Relaxed structures: Amm2 SrNb6O16(010) on Fd-3m Si(100)

1 cell of SrNb6O16(010) on 4 of Si(100), with [100] along [011]; the film is strained by +3.8% and −0.5% in the plane and −1.5% along its normal. The learned potential PET-MAD placed the film on the substrate, for up to three pairs of terminations. DFT then relaxed up to 6 Å on each side of the interface, with the rest of the substrate held and the rest of the film rigid, and the same atoms of each slab alone.

The interface (8 H, 24 Nb, 64 O, 68 Si and 4 Sr atoms), relaxed in r2SCAN+rVV10:
168
Lattice="3.8403 0 0 0 15.3612 0 0 0 57.6" pbc="T T F"
H 1.923 1.659 6.743
H 1.923 5.5 6.743
H 1.923 9.34 6.743
H 1.923 13.18 6.743
H 1.915 3.691 7.893
H 1.915 7.531 7.893
H 1.915 11.371 7.893
H 1.915 15.211 7.893
Si 1.92 2.223 8.117
Si 1.92 6.063 8.117
Si 1.92 9.904 8.117
Si 1.92 13.744 8.117
Si 3.839 1.895 9.408
Si 3.839 5.736 9.408
Si 3.839 9.576 9.408
Si 3.839 13.416 9.408
Si 0 3.818 10.765
Si 0 7.658 10.765
Si 0 11.498 10.765
Si 0 15.339 10.765
Si 1.92 0.002 12.12
Si 1.92 3.842 12.12
Si 1.92 7.683 12.12
Si 1.92 11.523 12.12
Si 1.92 1.92 13.475
Si 1.92 5.76 13.475
Si 1.92 9.601 13.475
Si 1.92 13.441 13.475
Si 0 1.92 14.833
Si 0 5.76 14.833
Si 0 9.601 14.833
Si 0 13.441 14.833
Si 0 0 16.191
Si 0 3.84 16.191
Si 0 7.681 16.191
Si 0 11.521 16.191
Si 1.92 0 17.548
Si 1.92 3.84 17.548
Si 1.92 7.681 17.548
Si 1.92 11.521 17.548
Si 1.92 1.92 18.906
Si 1.92 5.76 18.906
Si 1.92 9.601 18.906
Si 1.92 13.441 18.906
Si 0 1.92 20.264
Si 0 5.76 20.264
Si 0 9.601 20.264
Si 0 13.441 20.264
Si 0 0 21.622
Si 0 3.84 21.622
Si 0 7.681 21.622
Si 0 11.521 21.622
Si 1.92 0 22.979
Si 1.92 3.84 22.979
Si 1.92 7.681 22.979
Si 1.92 11.521 22.979
Si 1.92 1.92 24.337
Si 1.92 5.76 24.337
Si 1.92 9.601 24.337
Si 1.92 13.441 24.337
Si 0.008 1.875 25.688
Si 3.832 5.808 25.696
Si 0.003 9.662 25.715
Si 0.002 13.377 25.7
Si 0.034 3.832 26.969
Si 0.089 15.284 27.032
Si 3.805 7.755 27.06
Si 0.053 11.531 27.193
Si 1.962 3.809 28.315
Si 1.876 7.862 28.435
Si 2.028 15.222 28.391
Si 1.988 11.479 28.618
Si 1.52 5.803 29.414
Si 1.523 1.822 29.458
Si 1.686 9.619 30.015
Si 1.918 13.434 29.958
O 0.242 13.509 30.35
O 2.157 5.827 31.038
O 2.127 1.65 31.095
O 0.031 3.815 31.278
Nb 0.118 2.017 31.567
Nb 0.167 5.88 31.55
O 2.173 13.461 31.702
O 0.272 7.713 31.986
Nb 0.237 13.423 32.409
O 0.319 0.121 32.511
O 0.4 11.531 32.582
Nb 0.667 9.567 32.66
O 2.441 9.572 33.145
O 0.802 5.319 33.286
O 0.796 2.412 33.385
O 0.56 13.816 34.344
Nb 0.68 0.613 34.534
O 2.504 0.595 34.506
O 0.593 8.515 34.584
Nb 0.826 3.94 34.673
Sr 2.545 6.942 34.673
O 2.672 4.073 34.805
O 0.636 2.295 35.779
O 0.674 5.587 35.833
O 0.585 11.239 36.013
O 2.516 9.062 36.22
Nb 0.574 9.274 36.383
Nb 0.518 13.078 36.361
O 2.511 13.26 36.364
O 0.596 0.018 36.501
O 0.596 7.705 37.589
Nb 0.617 1.585 37.701
Nb 0.519 5.391 37.736
O 2.511 5.583 37.716
O 2.519 1.385 37.868
O 0.587 3.532 38.059
O 0.608 10.067 38.322
O 0.611 13.152 38.284
O 0.597 0.827 39.585
O 0.625 6.212 39.584
Nb 0.7 8.272 39.58
O 2.531 8.453 39.59
Nb 0.622 11.531 39.588
O 2.53 11.802 39.582
Sr 2.52 14.449 39.592
O 0.611 10.064 40.849
O 0.609 13.149 40.887
O 0.586 3.532 41.111
O 2.516 1.381 41.301
Nb 0.518 5.398 41.442
O 2.511 5.58 41.445
Nb 0.574 1.594 41.464
O 0.596 7.698 41.582
O 0.596 0.025 42.671
Nb 0.617 9.266 42.782
Nb 0.519 13.071 42.817
O 2.511 13.264 42.797
O 2.519 9.065 42.949
O 0.587 11.213 43.14
O 0.608 2.386 43.403
O 0.611 5.471 43.365
Nb 0.7 0.592 44.661
O 2.531 0.773 44.671
Nb 0.622 3.851 44.67
O 2.53 4.121 44.663
Sr 2.52 6.769 44.673
O 0.597 8.508 44.666
O 0.625 13.893 44.665
O 0.607 2.376 45.885
O 0.607 5.432 46.002
O 0.594 11.403 46.023
O 2.502 9.394 46.271
Nb 0.514 9.511 46.355
Nb 0.533 13.23 46.55
O 2.505 13.359 46.733
O 0.594 15.332 46.679
O 0.602 7.907 47.535
O 2.502 1.604 47.785
O 2.506 5.749 47.845
Nb 0.564 1.771 47.917
Nb 0.505 5.479 47.953
O 0.569 3.663 48.399
O 0.595 10.27 48.366
O 0.592 13.066 48.534
Sr 2.498 14.598 48.983
O 0.584 0.688 49.402
Nb 0.673 8.299 49.453
O 2.539 8.48 49.634
O 0.613 6.461 49.692
Nb 0.582 11.401 49.819
O 2.514 11.966 50.182
O 0.611 9.889 50.848

The strained slab of Amm2 SrNb6O16(010) alone (24 Nb, 64 O and 4 Sr atoms), relaxed in r2SCAN+rVV10:
92
Lattice="3.8403 0 0 0 15.3612 0 0 0 33.6" pbc="T T F"
O 2.495 1.545 6.879
O 0.575 3.625 6.908
O 2.555 5.567 6.914
O 0.613 7.509 7.16
Nb 0.736 5.544 7.345
Nb 0.69 1.78 7.387
O 0.708 13.157 7.423
O 0.66 10.393 8.321
O 0.581 0.281 8.554
Nb 0.643 8.635 8.672
O 2.557 8.245 8.94
Nb 0.701 12.368 8.919
O 0.739 2.579 9.194
O 0.7 5.527 9.185
O 2.61 12.173 9.373
Nb 0.75 0.499 10.489
O 2.571 0.828 10.533
O 0.688 13.887 10.503
Nb 0.628 3.817 10.604
O 2.596 4.143 10.552
O 0.641 8.329 10.706
Sr 2.567 6.727 10.912
O 0.661 2.359 11.792
O 0.669 5.419 11.873
O 0.634 11.214 12.024
O 2.56 9.062 12.268
Nb 0.618 9.274 12.431
Nb 0.562 13.078 12.409
O 2.555 13.26 12.412
O 0.639 0.018 12.549
O 0.639 7.705 13.638
Nb 0.66 1.585 13.749
Nb 0.562 5.391 13.784
O 2.555 5.583 13.765
O 2.562 1.385 13.916
O 0.631 3.532 14.107
O 0.655 13.152 14.332
O 0.652 10.066 14.37
O 0.64 0.827 15.633
O 0.669 6.212 15.633
Nb 0.744 8.272 15.628
O 2.575 8.453 15.638
Nb 0.666 11.531 15.637
O 2.573 11.801 15.631
Sr 2.564 14.449 15.64
O 0.654 10.064 16.898
O 0.653 13.149 16.936
O 0.629 3.532 17.159
O 2.56 1.381 17.35
Nb 0.618 1.594 17.512
Nb 0.562 5.398 17.49
O 2.555 5.579 17.493
O 0.639 7.698 17.63
O 0.639 0.024 18.719
Nb 0.66 9.266 18.83
O 2.555 13.264 18.846
Nb 0.562 13.071 18.865
O 2.562 9.065 18.997
O 0.631 11.213 19.189
O 0.655 5.471 19.413
O 0.652 2.386 19.451
Nb 0.744 0.592 20.709
O 2.575 0.773 20.719
Nb 0.666 3.851 20.718
O 2.573 4.121 20.712
Sr 2.564 6.768 20.721
O 0.64 8.508 20.714
O 0.669 13.892 20.714
O 0.651 2.375 21.933
O 0.651 5.432 22.05
O 0.638 11.403 22.072
O 2.546 9.394 22.32
Nb 0.557 9.511 22.403
Nb 0.577 13.23 22.599
O 0.637 15.332 22.727
O 2.549 13.359 22.782
O 0.646 7.907 23.584
O 2.546 1.604 23.834
O 2.55 5.749 23.894
Nb 0.608 1.77 23.965
Nb 0.549 5.479 24.002
O 0.613 3.663 24.447
O 0.639 10.27 24.414
O 0.636 13.065 24.582
Sr 2.542 14.598 25.032
O 0.627 0.688 25.451
Nb 0.717 8.299 25.501
O 0.656 6.461 25.74
O 2.583 8.48 25.683
Nb 0.626 11.4 25.867
O 2.558 11.966 26.23
O 0.655 9.889 26.896

The interface (8 H, 24 Nb, 64 O, 68 Si and 4 Sr atoms), relaxed in r2SCAN+rVV10:
168
Lattice="3.8403 0 0 0 15.3612 0 0 0 57.6" pbc="T T F"
H 1.923 1.659 6.741
H 1.923 5.5 6.741
H 1.923 9.34 6.741
H 1.923 13.18 6.741
H 1.915 3.691 7.891
H 1.915 7.531 7.891
H 1.915 11.371 7.891
H 1.915 15.211 7.891
Si 1.92 2.223 8.115
Si 1.92 6.063 8.115
Si 1.92 9.904 8.115
Si 1.92 13.744 8.115
Si 3.839 1.895 9.406
Si 3.839 5.736 9.406
Si 3.839 9.576 9.406
Si 3.839 13.416 9.406
Si 0 3.818 10.763
Si 0 7.658 10.763
Si 0 11.498 10.763
Si 0 15.339 10.763
Si 1.92 0.002 12.119
Si 1.92 3.842 12.119
Si 1.92 7.683 12.119
Si 1.92 11.523 12.119
Si 1.92 1.92 13.473
Si 1.92 5.76 13.473
Si 1.92 9.601 13.473
Si 1.92 13.441 13.473
Si 0 1.92 14.831
Si 0 5.76 14.831
Si 0 9.601 14.831
Si 0 13.441 14.831
Si 0 0 16.189
Si 0 3.84 16.189
Si 0 7.681 16.189
Si 0 11.521 16.189
Si 1.92 0 17.547
Si 1.92 3.84 17.547
Si 1.92 7.681 17.547
Si 1.92 11.521 17.547
Si 1.92 1.92 18.904
Si 1.92 5.76 18.904
Si 1.92 9.601 18.904
Si 1.92 13.441 18.904
Si 0 1.92 20.262
Si 0 5.76 20.262
Si 0 9.601 20.262
Si 0 13.441 20.262
Si 0 0 21.62
Si 0 3.84 21.62
Si 0 7.681 21.62
Si 0 11.521 21.62
Si 1.92 0 22.978
Si 1.92 3.84 22.978
Si 1.92 7.681 22.978
Si 1.92 11.521 22.978
Si 1.92 1.92 24.335
Si 1.92 5.76 24.335
Si 1.92 9.601 24.335
Si 1.92 13.441 24.335
Si 0.002 13.54 25.63
Si 0.003 5.682 25.746
Si 0.001 9.548 25.662
Si 0 1.95 25.769
Si 3.791 11.569 26.814
Si 0.018 0.013 27.121
Si 0.014 7.628 27.06
Si 3.816 3.811 27.295
Si 1.862 11.669 28.099
Si 1.937 7.621 28.454
Si 1.944 15.254 28.536
Si 1.89 3.791 28.808
Si 2.301 9.762 29.249
Si 1.914 13.244 29.752
Si 2.23 5.844 29.941
Si 1.994 1.726 29.989
O 2.037 10.105 30.843
O 1.977 6.291 31.513
O 1.97 1.286 31.594
O 0.001 8.297 31.604
Sr 0.06 14.772 31.91
Nb 1.79 8.419 32.027
Nb 2.016 11.864 32.082
O 0.038 12.052 32.243
O 1.974 13.745 32.969
O 1.973 3.68 33.213
O 1.85 10.07 33.16
O 0.051 1.475 33.449
O 0.076 5.654 33.42
Nb 2.079 5.58 33.572
Nb 1.966 1.838 33.656
O 1.946 7.676 33.778
O 1.975 0.169 34.878
O 0.052 13.339 34.885
Nb 1.914 13.369 34.902
O 0.051 9.156 35.104
Nb 2.042 9.59 35.105
O 2.017 11.379 35.406
O 1.977 2.536 35.546
O 1.983 5.521 35.464
Nb 2.063 0.717 36.848
O 0.053 0.898 36.858
Nb 1.985 3.976 36.857
O 0.052 4.246 36.851
Sr 0.043 6.894 36.86
O 1.959 8.633 36.853
O 1.988 14.018 36.853
O 1.973 2.509 38.118
O 1.972 5.594 38.156
O 1.948 11.338 38.379
O 0.038 9.187 38.57
Nb 1.937 9.4 38.733
Nb 1.881 13.204 38.71
O 0.033 13.386 38.714
O 1.958 0.143 38.851
O 1.958 7.831 39.939
Nb 1.979 1.711 40.051
Nb 1.881 5.516 40.085
O 0.033 5.709 40.066
O 0.041 1.51 40.218
O 1.95 3.658 40.409
O 1.973 13.277 40.633
O 1.971 10.192 40.672
O 1.959 0.953 41.934
O 1.988 6.337 41.934
Nb 2.063 8.398 41.929
O 0.053 8.579 41.939
Nb 1.985 11.657 41.938
O 0.052 11.927 41.932
Sr 0.043 14.575 41.941
O 1.973 10.189 43.199
O 1.972 13.274 43.237
O 1.948 3.657 43.461
O 0.038 1.506 43.651
Nb 1.937 1.719 43.814
Nb 1.881 5.523 43.791
O 0.033 5.705 43.795
O 1.958 7.824 43.932
O 1.958 0.15 45.02
Nb 1.979 9.391 45.132
O 0.033 13.389 45.147
Nb 1.881 13.197 45.167
O 0.041 9.191 45.299
O 1.95 11.338 45.49
O 1.972 5.608 45.698
O 1.991 2.494 45.839
Sr 0.049 6.888 46.707
Nb 1.983 3.991 46.95
O 1.964 8.533 46.907
O 0.07 0.902 47.024
O 0.053 4.329 46.985
Nb 2.094 0.537 47.082
O 2.019 13.965 47.101
O 0.095 12.295 48.262
O 2.001 5.826 48.355
O 1.926 3.016 48.531
O 0.049 8.443 48.685
Nb 2.026 12.495 48.709
Nb 1.974 8.8 48.936
O 1.973 0.618 48.979
O 1.988 10.552 49.34
Nb 1.894 2.114 50.232
Nb 2.038 5.744 50.19
O 2.03 13.373 50.158
O 1.971 7.68 50.464
O 0.067 5.744 50.56
O 0.046 1.819 50.7
O 1.968 3.886 50.895

The strained slab of Amm2 SrNb6O16(010) alone (24 Nb, 64 O and 4 Sr atoms), relaxed in r2SCAN+rVV10:
92
Lattice="3.8403 0 0 0 15.3612 0 0 0 33.6" pbc="T T F"
O 1.945 10.143 6.678
O 0.037 12.21 7.363
Nb 1.971 11.645 7.716
O 1.94 6.717 7.826
O 0.012 8.747 7.905
O 1.957 0.953 8.136
Nb 1.87 8.551 8.069
Sr 0.03 14.848 8.522
O 1.956 13.312 9.002
O 1.982 3.93 9.139
O 1.954 10.512 9.17
Nb 1.944 2.034 9.619
Nb 2.055 5.75 9.587
O 0.051 6.016 9.689
O 0.04 1.859 9.77
O 1.951 8.127 9.991
O 0.031 13.609 10.801
O 1.966 0.213 10.86
Nb 1.909 13.476 10.976
O 0.051 9.616 11.245
Nb 2.033 9.746 11.168
O 1.955 5.67 11.536
O 1.96 11.635 11.504
O 1.971 2.61 11.656
Nb 2.06 0.833 12.864
O 0.05 1.014 12.873
Nb 1.982 4.092 12.872
O 0.049 4.362 12.866
Sr 0.04 7.01 12.876
O 1.956 8.749 12.869
O 1.984 14.134 12.868
O 1.97 2.625 14.133
O 1.968 5.71 14.171
O 1.945 11.454 14.395
O 0.035 9.303 14.585
Nb 1.933 9.516 14.748
Nb 1.878 13.32 14.726
O 0.03 13.502 14.729
O 1.955 0.259 14.866
O 1.955 7.947 15.954
Nb 1.976 1.827 16.066
Nb 1.878 5.632 16.101
O 0.03 5.825 16.081
O 0.038 1.626 16.233
O 1.947 3.774 16.424
O 1.97 13.393 16.649
O 1.968 10.308 16.687
O 1.956 1.069 17.95
O 1.984 6.454 17.949
Nb 2.06 8.514 17.945
O 0.049 12.043 17.947
O 0.05 8.695 17.955
Nb 1.982 11.773 17.953
Sr 0.04 14.691 17.957
O 1.97 10.306 19.214
O 1.968 13.39 19.252
O 1.945 3.773 19.476
O 0.035 1.623 19.666
Nb 1.933 1.835 19.829
Nb 1.878 5.639 19.807
O 0.03 5.821 19.81
O 1.955 7.94 19.947
O 1.955 0.266 21.036
Nb 1.976 9.507 21.147
Nb 1.878 13.313 21.182
O 0.03 13.506 21.162
O 0.038 9.307 21.314
O 1.947 11.454 21.505
O 1.969 5.724 21.713
O 1.987 2.61 21.854
Sr 0.046 7.004 22.722
O 1.961 8.649 22.922
O 0.067 1.019 23.039
Nb 1.979 4.108 22.965
O 0.05 4.445 23
Nb 2.091 0.653 23.098
O 2.016 14.081 23.116
O 0.092 12.411 24.277
O 1.998 5.942 24.37
O 1.923 3.132 24.547
O 0.046 8.559 24.701
Nb 2.022 12.611 24.724
O 1.97 0.734 24.995
Nb 1.97 8.916 24.952
O 1.985 10.668 25.355
Nb 1.891 2.23 26.248
Nb 2.035 5.861 26.205
O 2.027 13.489 26.173
O 1.968 7.796 26.48
O 0.064 5.86 26.575
O 0.043 1.935 26.715
O 1.965 4.002 26.911
